Relaxed structures: I4/mmm TiAl3(112) on P63mc BeO(10-10)

3 cells of TiAl3(112) on 7 of BeO(10-10), with [11-1] along [1-21-3]; the film is strained by +1.9% and −1.5% in the plane and +0.0% along its normal. The learned potential PET-MAD placed the film on the substrate, for up to three pairs of terminations. DFT then relaxed up to 6 Å on each side of the interface, with the rest of the substrate held and the rest of the film rigid, and the same atoms of each slab alone.

The strained slab of I4/mmm TiAl3(112) alone (54 Al and 18 Ti atoms), relaxed in r2SCAN+rVV10:
72
Lattice="2.6887 4.3662 0 -13.4435 8.7324 0 0 0 25.6" pbc="T T F"
Al -1.531 4.891 6.991
Al -6.012 7.802 6.99
Al -10.493 10.713 6.99
Al -1.786 1.819 7.085
Al -4.09 3.337 7.092
Al -6.267 4.73 7.085
Al -8.571 6.248 7.091
Al -10.749 7.64 7.085
Al -13.052 9.159 7.091
Ti 0.613 3.275 7.191
Ti -3.868 6.186 7.191
Ti -8.35 9.097 7.191
Ti -2.337 3.513 9.316
Ti -6.819 6.423 9.316
Ti -11.3 9.334 9.316
Al -0.12 2.021 9.411
Al -4.601 4.932 9.411
Al 0.118 4.95 9.377
Al -2.13 6.413 9.371
Al -9.082 7.843 9.411
Al -4.363 7.861 9.377
Al -6.611 9.323 9.371
Al -8.844 10.771 9.377
Al -11.092 12.234 9.371
Ti -0.849 0.791 11.659
Al -3.091 2.25 11.658
Ti -5.33 3.702 11.659
Al -0.624 3.707 11.658
Al -7.572 5.161 11.658
Al -2.865 5.153 11.664
Ti -9.811 6.612 11.659
Al -5.105 6.617 11.658
Al -12.053 8.072 11.658
Al -7.346 8.064 11.664
Al -9.586 9.528 11.658
Al -11.828 10.975 11.664
Al -1.391 2.454 13.945
Al -3.631 3.918 13.938
Al 1.072 3.917 13.939
Al -5.872 5.364 13.945
Ti -1.167 5.368 13.94
Al -8.112 6.829 13.938
Al -3.409 6.827 13.939
Al -10.353 8.275 13.945
Ti -5.648 8.279 13.94
Al -12.593 9.74 13.938
Al -7.89 9.738 13.939
Ti -10.129 11.19 13.94
Al -1.902 4.134 16.178
Al 0.552 5.572 16.213
Al -6.383 7.045 16.178
Al -1.691 7.01 16.218
Al -3.929 8.483 16.213
Al -6.172 9.921 16.218
Al -10.864 9.956 16.178
Al -8.411 11.393 16.213
Al -10.653 12.832 16.218
Ti 0.317 2.646 16.255
Ti -4.164 5.557 16.255
Ti -8.645 8.468 16.255
Ti -2.63 2.876 18.418
Ti -7.111 5.787 18.418
Ti -11.592 8.697 18.418
Al -0.502 1.233 18.53
Al -4.984 4.144 18.53
Al -0.244 4.32 18.485
Al -2.442 5.711 18.488
Al -9.465 7.055 18.53
Al -4.726 7.231 18.485
Al -6.923 8.622 18.488
Al -9.207 10.141 18.485
Al -11.405 11.533 18.488
